Relaxed structures from a DFT study of Pd on Ir's site at the 1/2⟨110⟩ 60° dislocation in Ir (Fm-3m)

They can include metastable forms and reference structures, such as a clean host or a free molecule. Learned potentials proposed many of the starting structures, and made any amorphous part.

The defect in the dipole's cell (Ir629Pd), relaxed in PBEsol with the first 429 atoms held:
630
Lattice="41.2196 0 -0.6772 1.2199 26.5685 0.7014 0 0 8.1259" pbc="T T T"
Ir 34.02 0.874 -0.262
Ir 29.19 1.041 -0.292
Ir 24.336 1.26 -0.314
Ir 38.848 0.854 -0.192
Ir 35.643 3.057 -0.193
Ir 30.854 3.17 -0.224
Ir 26.027 3.374 -0.24
Ir 32.51 5.323 -0.163
Ir 27.737 5.492 -0.171
Ir 22.82 5.698 -0.175
Ir 40.429 3.069 -0.131
Ir 37.247 5.254 -0.142
Ir 34.148 7.5 -0.118
Ir 38.822 7.468 -0.115
Ir 29.502 7.641 -0.119
Ir 24.94 7.872 -0.109
Ir 20.484 8.04 -0.073
Ir 35.735 9.694 -0.085
Ir 40.367 9.702 -0.11
Ir 31.114 9.81 -0.072
Ir 26.536 10.019 -0.053
Ir 37.292 11.902 -0.063
Ir 38.824 14.131 -0.053
Ir 40.341 16.377 -0.074
Ir 41.806 18.627 -0.056
Ir 16.011 7.983 0.024
Ir 32.693 11.983 -0.032
Ir 28.119 12.183 -0.007
Ir 34.266 14.157 0.003
Ir 29.71 14.351 0.036
Ir 35.823 16.353 0.028
Ir 31.289 16.51 0.081
Ir 37.31 18.581 0.092
Ir 32.864 18.65 0.14
Ir 28.342 18.902 0.157
Ir 35.217 20.875 0.216
Ir 30.177 21.048 0.21
Ir 11.497 7.925 0.259
Ir 40.238 20.882 0.269
Ir 36.831 23.016 0.337
Ir 31.897 23.159 0.285
Ir 27.056 23.379 0.269
Ir 28.732 25.497 0.338
Ir 8.376 9.992 0.387
Ir 5.27 12.09 0.448
Ir 6.76 14.384 0.36
Ir 3.665 16.476 0.445
Ir 38.463 25.213 0.425
Ir 33.594 25.281 0.363
Ir 2.274 7.549 0.544
Ir 6.922 7.704 0.468
Ir 3.773 9.811 0.503
Ir 2.172 14.21 0.516
Ir 41.779 23.073 0.463
Ir 2.463 0.949 0.604
Ir 3.997 3.19 0.607
Ir 0.762 5.301 0.563
Ir 5.506 5.436 0.586
Ir 0.671 11.952 0.553
Ir 7.292 1.122 0.678
Ir 8.803 3.365 0.669
Ir 10.305 5.602 0.677
Ir 13.699 3.519 0.879
Ir 21.9 1.357 1.022
Ir 18.641 3.585 1.041
Ir 36.431 0.846 1.119
Ir 31.609 0.943 1.074
Ir 26.766 1.15 1.052
Ir 33.252 3.097 1.143
Ir 28.447 3.265 1.122
Ir 23.597 3.489 1.104
Ir 15.245 5.711 1.092
Ir 38.034 3.048 1.187
Ir 34.88 5.274 1.2
Ir 39.614 5.263 1.228
Ir 30.131 5.398 1.186
Ir 25.317 5.599 1.183
Ir 20.22 5.746 1.175
Ir 36.484 7.469 1.239
Ir 41.159 7.496 1.235
Ir 31.819 7.558 1.235
Ir 27.206 7.746 1.238
Ir 18.258 8.008 1.315
Ir 22.705 7.995 1.259
Ir 33.421 9.737 1.276
Ir 38.051 9.682 1.26
Ir 28.818 9.905 1.289
Ir 24.265 10.141 1.319
Ir 34.992 11.925 1.309
Ir 39.591 11.913 1.266
Ir 30.401 12.073 1.334
Ir 36.546 14.123 1.334
Ir 41.104 14.159 1.255
Ir 38.084 16.353 1.338
Ir 3.972 20.985 1.343
Ir 2.131 25.277 1.271
Ir 25.842 12.299 1.363
Ir 31.987 14.239 1.375
Ir 27.432 14.466 1.405
Ir 33.558 16.403 1.414
Ir 39.549 18.618 1.397
Ir 5.482 23.209 1.39
Ir 6.988 25.452 1.382
Ir 13.752 7.978 1.495
Ir 29.015 16.632 1.451
Ir 35.088 18.574 1.476
Ir 30.62 18.785 1.506
Ir 32.638 20.94 1.566
Ir 37.769 20.859 1.583
Ir 27.77 21.151 1.564
Ir 29.471 23.274 1.63
Ir 9.222 7.81 1.74
Ir 10.664 10.097 1.656
Ir 7.565 12.187 1.735
Ir 5.95 16.577 1.71
Ir 39.316 23.04 1.737
Ir 34.341 23.053 1.656
Ir 36.027 25.218 1.743
Ir 31.159 25.386 1.703
Ir 26.309 25.604 1.682
Ir 6.079 9.893 1.807
Ir 4.466 14.286 1.794
Ir 40.907 25.24 1.843
Ir 0.049 0.886 1.904
Ir 1.602 3.119 1.934
Ir 3.131 5.362 1.928
Ir 4.603 7.618 1.871
Ir 1.461 9.747 1.895
Ir 2.972 12.011 1.86
Ir 1.386 16.41 1.887
Ir 2.84 18.652 1.851
Ir 4.875 1.031 1.997
Ir 6.399 3.274 1.99
Ir 7.892 5.521 1.958
Ir 11.224 3.461 2.081
Ir 16.165 3.555 2.34
Ir 12.782 5.647 2.277
Ir 34.02 0.874 2.447
Ir 29.19 1.041 2.416
Ir 24.336 1.26 2.395
Ir 21.138 3.581 2.435
Ir 1.477 20.935 2.418
Ir 38.848 0.854 2.517
Ir 35.643 3.057 2.515
Ir 30.854 3.17 2.485
Ir 26.027 3.374 2.469
Ir 32.51 5.323 2.546
Ir 27.737 5.492 2.538
Ir 17.706 5.741 2.507
Ir 22.82 5.698 2.534
Ir 40.429 3.069 2.577
Ir 37.247 5.254 2.567
Ir 34.148 7.5 2.59
Ir 38.822 7.468 2.594
Ir 29.502 7.641 2.589
Ir 24.94 7.872 2.6
Ir 20.484 8.04 2.636
Ir 35.735 9.694 2.624
Ir 40.367 9.702 2.598
Ir 31.114 9.81 2.636
Ir 37.292 11.902 2.645
Ir 40.341 16.377 2.635
Ir 16.011 7.983 2.732
Ir 26.536 10.019 2.656
Ir 32.693 11.983 2.677
Ir 28.119 12.183 2.702
Ir 38.824 14.131 2.655
Ir 34.266 14.157 2.712
Ir 29.71 14.351 2.745
Ir 35.823 16.353 2.737
Ir 41.806 18.627 2.653
Ir 3.046 23.114 2.665
Ir 4.559 25.355 2.693
Ir 31.289 16.51 2.79
Ir 37.31 18.581 2.8
Ir 32.864 18.65 2.849
Ir 28.342 18.902 2.866
Ir 35.217 20.875 2.925
Ir 30.177 21.048 2.919
Ir 11.497 7.925 2.968
Ir 40.238 20.882 2.977
Ir 36.831 23.016 3.045
Ir 31.897 23.159 2.993
Ir 27.056 23.379 2.977
Ir 28.732 25.497 3.046
Ir 8.376 9.992 3.096
Ir 6.76 14.384 3.069
Ir 5.106 18.754 3.079
Ir 38.463 25.213 3.134
Ir 33.594 25.281 3.072
Ir 6.922 7.704 3.177
Ir 3.773 9.811 3.212
Ir 5.27 12.09 3.156
Ir 2.172 14.21 3.225
Ir 3.665 16.476 3.154
Ir 41.779 23.073 3.171
Ir 2.463 0.949 3.312
Ir 3.997 3.19 3.316
Ir 0.762 5.301 3.272
Ir 5.506 5.436 3.295
Ir 2.274 7.549 3.253
Ir 0.671 11.952 3.262
Ir 7.292 1.122 3.386
Ir 8.803 3.365 3.377
Ir 10.305 5.602 3.386
Ir 13.699 3.519 3.587
Ir 21.9 1.357 3.731
Ir 18.641 3.585 3.749
Ir 36.431 0.846 3.828
Ir 31.609 0.943 3.783
Ir 26.766 1.15 3.761
Ir 28.447 3.265 3.831
Ir 23.597 3.489 3.813
Ir 15.245 5.711 3.801
Ir 38.034 3.048 3.895
Ir 33.252 3.097 3.852
Ir 34.88 5.274 3.908
Ir 39.614 5.263 3.937
Ir 30.131 5.398 3.894
Ir 25.317 5.599 3.892
Ir 20.22 5.746 3.883
Ir 36.484 7.469 3.947
Ir 41.159 7.496 3.944
Ir 31.819 7.558 3.943
Ir 27.206 7.746 3.947
Ir 18.258 8.008 4.023
Ir 22.705 7.995 3.968
Ir 33.421 9.737 3.985
Ir 38.051 9.682 3.968
Ir 28.818 9.905 3.998
Ir 24.265 10.141 4.028
Ir 34.992 11.925 4.018
Ir 39.591 11.913 3.974
Ir 30.401 12.073 4.043
Ir 36.546 14.123 4.043
Ir 41.104 14.159 3.963
Ir 38.084 16.353 4.047
Ir 2.131 25.277 3.98
Ir 25.842 12.299 4.071
Ir 31.987 14.239 4.084
Ir 27.432 14.466 4.114
Ir 33.558 16.403 4.122
Ir 39.549 18.618 4.106
Ir 3.972 20.985 4.051
Ir 5.482 23.209 4.098
Ir 6.988 25.452 4.091
Ir 13.752 7.978 4.203
Ir 29.015 16.632 4.16
Ir 35.088 18.574 4.184
Ir 30.62 18.785 4.215
Ir 32.638 20.94 4.275
Ir 37.769 20.859 4.292
Ir 27.77 21.151 4.273
Ir 29.471 23.274 4.339
Ir 9.222 7.81 4.449
Ir 10.664 10.097 4.365
Ir 7.565 12.187 4.444
Ir 5.95 16.577 4.419
Ir 39.316 23.04 4.446
Ir 34.341 23.053 4.365
Ir 31.159 25.386 4.411
Ir 26.309 25.604 4.39
Ir 6.079 9.893 4.516
Ir 4.466 14.286 4.503
Ir 36.027 25.218 4.452
Ir 0.049 0.886 4.613
Ir 1.602 3.119 4.642
Ir 3.131 5.362 4.637
Ir 4.603 7.618 4.579
Ir 1.461 9.747 4.604
Ir 2.972 12.011 4.569
Ir 1.386 16.41 4.595
Ir 2.84 18.652 4.56
Ir 40.907 25.24 4.552
Ir 4.875 1.031 4.705
Ir 6.399 3.274 4.699
Ir 7.892 5.521 4.667
Ir 11.224 3.461 4.79
Ir 16.165 3.555 5.048
Ir 12.782 5.647 4.985
Ir 29.19 1.041 5.125
Ir 24.336 1.26 5.103
Ir 21.138 3.581 5.144
Ir 1.477 20.935 5.127
Ir 34.02 0.874 5.156
Ir 38.848 0.854 5.226
Ir 35.643 3.057 5.224
Ir 30.854 3.17 5.194
Ir 26.027 3.374 5.178
Ir 27.737 5.492 5.246
Ir 17.706 5.741 5.216
Ir 22.82 5.698 5.243
Ir 40.429 3.069 5.286
Ir 32.51 5.323 5.254
Ir 37.247 5.254 5.275
Ir 34.148 7.5 5.299
Ir 38.822 7.468 5.302
Ir 29.502 7.641 5.298
Ir 24.94 7.872 5.308
Ir 20.484 8.04 5.344
Ir 35.735 9.694 5.333
Ir 40.367 9.702 5.307
Ir 31.114 9.81 5.345
Ir 40.341 16.377 5.343
Ir 16.011 7.983 5.441
Ir 26.536 10.019 5.365
Ir 37.292 11.902 5.354
Ir 32.693 11.983 5.385
Ir 28.119 12.183 5.411
Ir 38.824 14.131 5.364
Ir 34.266 14.157 5.42
Ir 35.823 16.353 5.446
Ir 41.806 18.627 5.361
Ir 3.046 23.114 5.374
Ir 4.559 25.355 5.402
Ir 29.71 14.351 5.454
Ir 31.289 16.51 5.499
Ir 37.31 18.581 5.509
Ir 32.864 18.65 5.557
Ir 28.342 18.902 5.574
Ir 35.217 20.875 5.634
Ir 30.177 21.048 5.628
Ir 11.497 7.925 5.676
Ir 40.238 20.882 5.686
Ir 31.897 23.159 5.702
Ir 27.056 23.379 5.686
Ir 8.376 9.992 5.804
Ir 6.76 14.384 5.778
Ir 5.106 18.754 5.788
Ir 36.831 23.016 5.754
Ir 38.463 25.213 5.842
Ir 33.594 25.281 5.78
Ir 28.732 25.497 5.755
Ir 6.922 7.704 5.885
Ir 3.773 9.811 5.921
Ir 5.27 12.09 5.865
Ir 2.172 14.21 5.933
Ir 3.665 16.476 5.862
Ir 41.779 23.073 5.88
Ir 2.463 0.949 6.021
Ir 3.997 3.19 6.024
Ir 0.762 5.301 5.981
Ir 5.506 5.436 6.003
Ir 2.274 7.549 5.961
Ir 0.671 11.952 5.971
Ir 7.292 1.122 6.095
Ir 8.803 3.365 6.086
Ir 10.305 5.602 6.094
Ir 13.699 3.519 6.296
Ir 21.9 1.357 6.439
Ir 36.431 0.846 6.537
Ir 31.609 0.943 6.492
Ir 26.766 1.15 6.47
Ir 28.447 3.265 6.539
Ir 23.597 3.489 6.521
Ir 18.641 3.585 6.458
Ir 15.245 5.711 6.509
Ir 38.034 3.048 6.604
Ir 33.252 3.097 6.561
Ir 34.88 5.274 6.617
Ir 39.614 5.263 6.645
Ir 30.131 5.398 6.603
Ir 25.317 5.599 6.6
Ir 20.22 5.746 6.592
Ir 36.484 7.469 6.656
Ir 41.159 7.496 6.652
Ir 31.819 7.558 6.652
Ir 27.206 7.746 6.655
Ir 18.258 8.008 6.732
Ir 22.705 7.995 6.677
Ir 33.421 9.737 6.694
Ir 38.051 9.682 6.677
Ir 28.818 9.905 6.707
Ir 24.265 10.141 6.737
Ir 34.992 11.925 6.726
Ir 39.591 11.913 6.683
Ir 41.104 14.159 6.672
Ir 2.131 25.277 6.689
Ir 30.401 12.073 6.752
Ir 25.842 12.299 6.78
Ir 36.546 14.123 6.752
Ir 31.987 14.239 6.792
Ir 27.432 14.466 6.823
Ir 33.558 16.403 6.831
Ir 38.084 16.353 6.755
Ir 39.549 18.618 6.814
Ir 3.972 20.985 6.76
Ir 5.482 23.209 6.807
Ir 6.988 25.452 6.799
Ir 13.752 7.978 6.912
Ir 29.015 16.632 6.869
Ir 35.088 18.574 6.893
Ir 30.62 18.785 6.923
Ir 32.638 20.94 6.983
Ir 37.769 20.859 7.001
Ir 27.77 21.151 6.981
Ir 29.471 23.274 7.048
Ir 10.664 10.097 7.074
Ir 5.95 16.577 7.128
Ir 34.341 23.053 7.074
Ir 31.159 25.386 7.12
Ir 26.309 25.604 7.099
Ir 9.222 7.81 7.158
Ir 6.079 9.893 7.224
Ir 7.565 12.187 7.153
Ir 4.466 14.286 7.211
Ir 39.316 23.04 7.155
Ir 36.027 25.218 7.16
Ir 0.049 0.886 7.322
Ir 3.131 5.362 7.346
Ir 4.603 7.618 7.288
Ir 1.461 9.747 7.313
Ir 2.972 12.011 7.277
Ir 1.386 16.41 7.304
Ir 2.84 18.652 7.269
Ir 40.907 25.24 7.261
Ir 4.875 1.031 7.414
Ir 1.602 3.119 7.351
Ir 6.399 3.274 7.407
Ir 7.892 5.521 7.376
Ir 11.224 3.461 7.498
Ir 12.782 5.647 7.694
Ir 16.165 3.555 7.757
Ir 1.477 20.935 7.836
Ir 21.138 3.581 7.852
Ir 17.706 5.741 7.925
Ir 3.046 23.114 8.083
Ir 4.559 25.355 8.11
Ir 5.106 18.754 8.497
Ir 21.997 10.23 -0.011
Ir 23.564 12.403 0.024
Ir 17.476 10.246 0.074
Ir 19.003 12.492 0.07
Ir 25.146 14.57 0.064
Ir 15.951 14.682 0.139
Ir 20.552 14.694 0.09
Ir 26.727 16.741 0.108
Ir 22.119 16.888 0.12
Ir 12.946 10.178 0.213
Ir 14.444 12.432 0.158
Ir 11.351 14.57 0.23
Ir 23.708 19.074 0.159
Ir 25.382 21.239 0.206
Ir 9.858 12.287 0.304
Ir 23.893 25.695 0.313
Ir 12.144 1.305 0.775
Ir 17.028 1.385 0.948
Ir 19.734 10.258 1.379
Ir 21.284 12.468 1.397
Ir 22.851 14.65 1.43
Ir 15.216 10.219 1.49
Ir 16.725 12.465 1.462
Ir 13.651 14.635 1.533
Ir 18.25 14.706 1.467
Ir 24.428 16.827 1.468
Ir 15.172 16.895 1.518
Ir 19.803 16.921 1.481
Ir 12.039 19.034 1.539
Ir 26.038 19 1.514
Ir 16.707 19.13 1.489
Ir 21.38 19.122 1.514
Ir 8.788 21.141 1.481
Ir 13.537 21.286 1.505
Ir 18.268 21.348 1.538
Ir 10.291 23.388 1.456
Ir 15.081 23.521 1.518
Ir 11.82 25.63 1.455
Ir 12.153 12.371 1.579
Ir 9.054 14.484 1.645
Ir 10.544 16.767 1.584
Ir 7.397 18.868 1.627
Ir 23.008 21.307 1.554
Ir 24.652 23.468 1.613
Ir 19.867 23.557 1.579
Ir 16.652 25.744 1.565
Ir 21.483 25.749 1.647
Ir 9.719 1.218 2.072
Ir 14.583 1.353 2.224
Ir 19.469 1.397 2.348
Ir 21.997 10.23 2.698
Ir 23.564 12.403 2.733
Ir 17.475 10.245 2.783
Ir 19.005 12.482 2.778
Ir 25.146 14.57 2.772
Ir 15.952 14.679 2.847
Ir 20.551 14.695 2.8
Ir 26.727 16.74 2.816
Ir 17.49 16.903 2.838
Ir 22.118 16.889 2.829
Ir 6.395 21.055 2.808
Ir 11.166 21.22 2.849
Ir 7.888 23.301 2.781
Ir 12.687 23.464 2.838
Ir 9.407 25.544 2.773
Ir 12.945 10.178 2.922
Ir 14.444 12.43 2.867
Ir 11.35 14.569 2.939
Ir 12.854 16.838 2.896
Ir 9.709 18.96 2.923
Ir 14.356 19.092 2.865
Ir 19.061 19.142 2.855
Ir 23.716 19.074 2.867
Ir 25.382 21.24 2.915
Ir 15.899 21.349 2.862
Ir 20.641 21.344 2.899
Ir 17.475 23.556 2.904
Ir 14.232 25.702 2.856
Ir 9.859 12.287 3.013
Ir 8.243 16.68 2.993
Ir 22.259 23.53 2.953
Ir 23.892 25.695 3.022
Ir 19.071 25.763 2.97
Ir 12.146 1.303 3.484
Ir 17.028 1.386 3.657
Ir 19.733 10.259 4.088
Ir 21.284 12.469 4.106
Ir 22.851 14.649 4.139
Ir 15.216 10.218 4.199
Ir 16.726 12.466 4.17
Ir 13.652 14.638 4.242
Ir 18.25 14.703 4.174
Ir 24.427 16.827 4.177
Ir 15.16 16.872 4.221
Ir 19.795 16.927 4.191
Ir 12.036 19.034 4.244
Ir 26.036 19 4.222
Pd 16.708 19.133 4.218
Ir 21.383 19.122 4.22
Ir 8.789 21.141 4.19
Ir 13.546 21.28 4.214
Ir 18.287 21.371 4.241
Ir 10.29 23.388 4.165
Ir 15.08 23.524 4.223
Ir 11.82 25.629 4.164
Ir 12.155 12.376 4.288
Ir 10.545 16.768 4.293
Ir 7.398 18.868 4.335
Ir 23.007 21.306 4.263
Ir 24.653 23.468 4.322
Ir 19.866 23.556 4.288
Ir 16.652 25.744 4.274
Ir 9.054 14.484 4.354
Ir 21.479 25.746 4.355
Ir 9.719 1.218 4.78
Ir 14.583 1.353 4.934
Ir 19.469 1.397 5.056
Ir 21.997 10.23 5.407
Ir 23.564 12.403 5.442
Ir 17.475 10.245 5.492
Ir 19.005 12.482 5.487
Ir 25.146 14.57 5.481
Ir 20.551 14.695 5.507
Ir 26.727 16.74 5.525
Ir 22.117 16.889 5.536
Ir 6.395 21.055 5.517
Ir 7.888 23.301 5.489
Ir 12.687 23.464 5.546
Ir 9.407 25.544 5.481
Ir 12.945 10.178 5.63
Ir 14.444 12.43 5.576
Ir 11.35 14.569 5.648
Ir 15.952 14.678 5.557
Ir 12.855 16.838 5.606
Ir 17.489 16.905 5.562
Ir 9.709 18.96 5.633
Ir 14.355 19.092 5.589
Ir 19.06 19.143 5.58
Ir 23.716 19.074 5.577
Ir 11.166 21.22 5.557
Ir 25.382 21.24 5.624
Ir 15.899 21.349 5.587
Ir 20.641 21.345 5.608
Ir 17.475 23.556 5.614
Ir 14.232 25.702 5.567
Ir 9.859 12.287 5.721
Ir 8.243 16.68 5.703
Ir 22.26 23.53 5.663
Ir 23.892 25.695 5.731
Ir 19.071 25.763 5.679
Ir 12.145 1.305 6.192
Ir 17.027 1.386 6.365
Ir 19.733 10.258 6.796
Ir 21.284 12.468 6.815
Ir 22.851 14.65 6.847
Ir 15.216 10.219 6.908
Ir 16.726 12.464 6.879
Ir 18.25 14.706 6.88
Ir 24.428 16.827 6.885
Ir 15.173 16.895 6.923
Ir 19.802 16.921 6.899
Ir 12.039 19.035 6.949
Ir 26.038 19 6.931
Ir 16.706 19.132 6.948
Ir 21.38 19.121 6.925
Ir 8.788 21.142 6.899
Ir 13.536 21.286 6.923
Ir 18.268 21.348 6.942
Ir 10.291 23.388 6.873
Ir 15.081 23.521 6.928
Ir 11.82 25.63 6.872
Ir 12.153 12.371 6.997
Ir 13.651 14.635 6.951
Ir 10.545 16.767 7.001
Ir 7.397 18.869 7.044
Ir 23.008 21.307 6.972
Ir 24.652 23.468 7.03
Ir 19.867 23.557 6.997
Ir 16.652 25.744 6.982
Ir 9.054 14.484 7.062
Ir 21.483 25.749 7.065
Ir 9.72 1.217 7.489
Ir 14.581 1.353 7.642
Ir 19.469 1.397 7.765
Ir 6.396 21.055 8.225
Ir 7.888 23.301 8.198
Ir 9.407 25.544 8.19
Ir 12.857 16.837 8.314
Ir 17.487 16.92 8.264
Ir 9.718 18.96 8.34
Ir 14.369 19.094 8.289
Ir 19.046 19.141 8.28
Ir 11.164 21.221 8.266
Ir 15.903 21.334 8.288
Ir 20.638 21.345 8.316
Ir 12.685 23.465 8.255
Ir 17.477 23.554 8.322
Ir 14.237 25.694 8.275
Ir 8.243 16.681 8.411
Ir 22.257 23.529 8.371
Ir 19.07 25.762 8.387

The defect in the perfect supercell (Ir242Pd), relaxed in PBEsol with the first 39 atoms held:
243
Lattice="21.1117 0 1.3543 11.7287 19.9043 1.3543 0 0 8.1259" pbc="T T T"
Ir 7.037 6.635 1.354
Ir 8.601 8.846 1.354
Ir 7.819 4.423 2.709
Ir 9.383 6.635 2.709
Ir 6.255 8.846 2.709
Ir 10.947 8.846 2.709
Ir 25.021 8.846 2.709
Ir 17.202 11.058 2.709
Ir 21.894 11.058 2.709
Ir 18.766 13.27 2.709
Ir 20.33 15.481 2.709
Ir 7.037 6.635 4.063
Ir 8.601 8.846 4.063
Ir 19.548 11.058 4.063
Ir 21.112 13.27 4.063
Ir 7.819 4.423 5.417
Ir 9.383 6.635 5.417
Ir 6.255 8.846 5.417
Ir 10.947 8.846 5.417
Ir 25.021 8.846 5.417
Ir 17.202 11.058 5.417
Ir 21.894 11.058 5.417
Ir 18.766 13.27 5.417
Ir 20.33 15.481 5.417
Ir 7.037 6.635 6.772
Ir 8.601 8.846 6.772
Ir 19.548 11.058 6.772
Ir 21.112 13.27 6.772
Ir 7.819 4.423 8.126
Ir 9.383 6.635 8.126
Ir 6.255 8.846 8.126
Ir 10.947 8.846 8.126
Ir 25.021 8.846 8.126
Ir 17.202 11.058 8.126
Ir 21.894 11.058 8.126
Ir 18.766 13.27 8.126
Ir 20.33 15.481 8.126
Ir 19.548 11.058 9.48
Ir 21.112 13.27 9.48
Ir 0.016 0 0.008
Ir 2.344 0 1.351
Ir 7.038 0 1.354
Ir 11.727 0 1.355
Ir 16.403 0 1.363
Ir 3.911 2.213 1.354
Ir 8.601 2.212 1.355
Ir 13.293 2.212 1.354
Ir 17.978 2.228 1.363
Ir 5.474 4.423 1.354
Ir 10.165 4.423 1.355
Ir 14.856 4.424 1.354
Ir 11.729 6.634 1.355
Ir 16.419 6.636 1.355
Ir 13.293 8.846 1.354
Ir 10.165 11.057 1.355
Ir 14.856 11.059 1.354
Ir 11.729 13.268 1.355
Ir 13.293 15.481 1.354
Ir 0.001 -0.001 2.709
Ir 4.684 0 2.709
Ir 9.382 0 2.709
Ir 14.077 0 2.706
Ir 18.765 0 2.728
Ir 1.563 2.212 2.709
Ir 6.255 2.21 2.709
Ir 10.946 2.211 2.709
Ir 15.638 2.212 2.71
Ir 20.326 2.207 2.703
Ir 3.127 4.423 2.709
Ir 12.511 4.423 2.709
Ir 17.203 4.422 2.706
Ir 21.894 4.423 2.709
Ir 4.691 6.635 2.709
Ir 14.074 6.635 2.709
Ir 18.766 6.636 2.708
Ir 23.458 6.635 2.709
Ir 15.637 8.848 2.708
Ir 20.329 8.846 2.708
Ir 7.819 11.057 2.709
Ir 12.511 11.057 2.708
Ir 26.585 11.058 2.708
Ir 9.382 13.268 2.709
Ir 14.074 13.269 2.709
Ir 23.458 13.269 2.708
Ir 28.149 13.268 2.709
Ir 10.946 15.482 2.705
Ir 15.638 15.482 2.708
Ir 25.02 15.48 2.709
Ir 29.712 15.478 2.71
Ir 12.512 17.692 2.71
Ir 17.203 17.693 2.709
Ir 21.894 17.693 2.709
Ir 26.583 17.692 2.709
Ir 31.282 17.677 2.716
Ir 2.343 0 4.066
Ir 7.038 0 4.063
Ir 11.736 0 4.063
Ir 16.419 0.001 4.063
Ir 3.911 2.213 4.063
Ir 8.601 2.211 4.063
Ir 13.29 2.213 4.063
Ir 17.983 2.213 4.064
Ir 5.473 4.423 4.063
Ir 10.165 4.423 4.063
Ir 14.854 4.425 4.063
Ir 19.549 4.423 4.063
Ir 11.729 6.635 4.063
Ir 16.423 6.628 4.063
Ir 21.111 6.635 4.063
Ir 13.293 8.846 4.063
Ir 17.983 8.846 4.063
Ir 22.676 8.847 4.063
Ir 10.166 11.058 4.063
Ir 14.856 11.058 4.063
Ir 24.24 11.058 4.063
Ir 11.726 13.276 4.063
Ir 16.42 13.269 4.063
Ir 25.803 13.269 4.064
Ir 13.294 15.48 4.063
Ir 17.984 15.481 4.063
Ir 22.676 15.481 4.063
Ir 27.367 15.481 4.063
Ir 14.859 17.691 4.063
Ir 19.547 17.693 4.063
Ir 24.238 17.692 4.063
Ir 28.934 17.697 4.057
Ir 0.017 -0.001 5.41
Ir 4.693 0 5.416
Ir 9.382 0 5.418
Ir 14.076 0 5.42
Ir 18.766 0 5.398
Ir 1.566 2.213 5.417
Ir 6.255 2.212 5.417
Ir 10.946 2.212 5.417
Ir 15.637 2.212 5.417
Ir 20.326 2.207 5.424
Ir 3.129 4.424 5.417
Ir 12.511 4.423 5.418
Ir 17.203 4.422 5.421
Ir 21.894 4.423 5.417
Ir 4.691 6.635 5.418
Ir 14.075 6.635 5.417
Ir 18.766 6.636 5.418
Ir 23.457 6.635 5.417
Ir 15.638 8.848 5.418
Ir 20.33 8.847 5.417
Ir 7.819 11.058 5.418
Ir 12.511 11.057 5.418
Ir 26.585 11.057 5.418
Ir 9.383 13.268 5.418
Ir 14.075 13.269 5.417
Ir 23.457 13.269 5.417
Ir 28.149 13.27 5.417
Ir 10.946 15.482 5.42
Ir 15.638 15.481 5.418
Ir 25.022 15.481 5.417
Ir 29.711 15.481 5.418
Ir 12.511 17.692 5.416
Ir 17.203 17.693 5.417
Ir 21.894 17.694 5.417
Ir 26.586 17.692 5.417
Ir 31.278 17.692 5.417
Ir 2.347 0 6.772
Ir 7.036 0 6.772
Ir 11.726 0 6.771
Ir 16.404 -0.001 6.764
Ir 3.91 2.212 6.772
Ir 8.601 2.212 6.772
Ir 13.292 2.212 6.772
Ir 17.978 2.228 6.764
Ir 5.474 4.424 6.772
Ir 10.164 4.423 6.772
Ir 14.856 4.423 6.772
Ir 19.548 4.426 6.771
Ir 11.729 6.634 6.771
Ir 16.42 6.637 6.771
Ir 21.112 6.636 6.771
Ir 13.293 8.846 6.772
Ir 17.984 8.847 6.771
Ir 22.676 8.846 6.772
Ir 10.165 11.057 6.771
Ir 14.856 11.059 6.772
Ir 24.24 11.058 6.772
Ir 11.729 13.268 6.771
Ir 16.42 13.27 6.771
Ir 25.803 13.269 6.771
Ir 13.293 15.481 6.772
Ir 17.984 15.481 6.771
Ir 22.675 15.481 6.772
Ir 27.366 15.481 6.771
Ir 14.856 17.692 6.772
Ir 19.548 17.693 6.772
Ir 24.238 17.691 6.772
Ir 28.934 17.697 6.778
Ir 4.694 0 8.127
Ir 9.384 0 8.126
Ir 14.073 -0.001 8.126
Pd 18.766 0 8.126
Ir 1.566 2.213 8.127
Ir 6.256 2.212 8.126
Ir 10.947 2.212 8.126
Ir 15.645 2.207 8.126
Ir 20.341 2.229 8.126
Ir 3.129 4.424 8.126
Ir 12.51 4.423 8.126
Ir 17.202 4.425 8.126
Ir 21.892 4.421 8.126
Ir 4.691 6.635 8.126
Ir 14.074 6.635 8.126
Ir 18.766 6.636 8.126
Ir 23.455 6.63 8.126
Ir 15.639 8.846 8.126
Ir 20.329 8.847 8.126
Ir 7.819 11.057 8.126
Ir 12.51 11.058 8.126
Ir 26.585 11.058 8.126
Ir 9.383 13.268 8.126
Ir 14.075 13.269 8.126
Ir 23.458 13.269 8.126
Ir 28.148 13.267 8.126
Ir 10.946 15.479 8.126
Ir 15.639 15.48 8.126
Ir 25.02 15.48 8.126
Ir 29.712 15.479 8.126
Ir 12.504 17.697 8.126
Ir 17.202 17.692 8.126
Ir 21.893 17.692 8.126
Ir 26.583 17.691 8.125
Ir 31.282 17.677 8.118
Ir 19.548 4.425 9.481
Ir 21.113 6.637 9.481
Ir 17.984 8.847 9.481
Ir 22.675 8.845 9.48
Ir 24.239 11.056 9.48
Ir 16.42 13.27 9.481
Ir 25.806 13.273 9.48
Ir 17.984 15.481 9.48
Ir 22.675 15.481 9.48
Ir 27.369 15.483 9.48
Ir 14.857 17.692 9.48
Ir 19.548 17.693 9.48
Ir 24.239 17.692 9.48
Ir 28.919 17.675 9.481
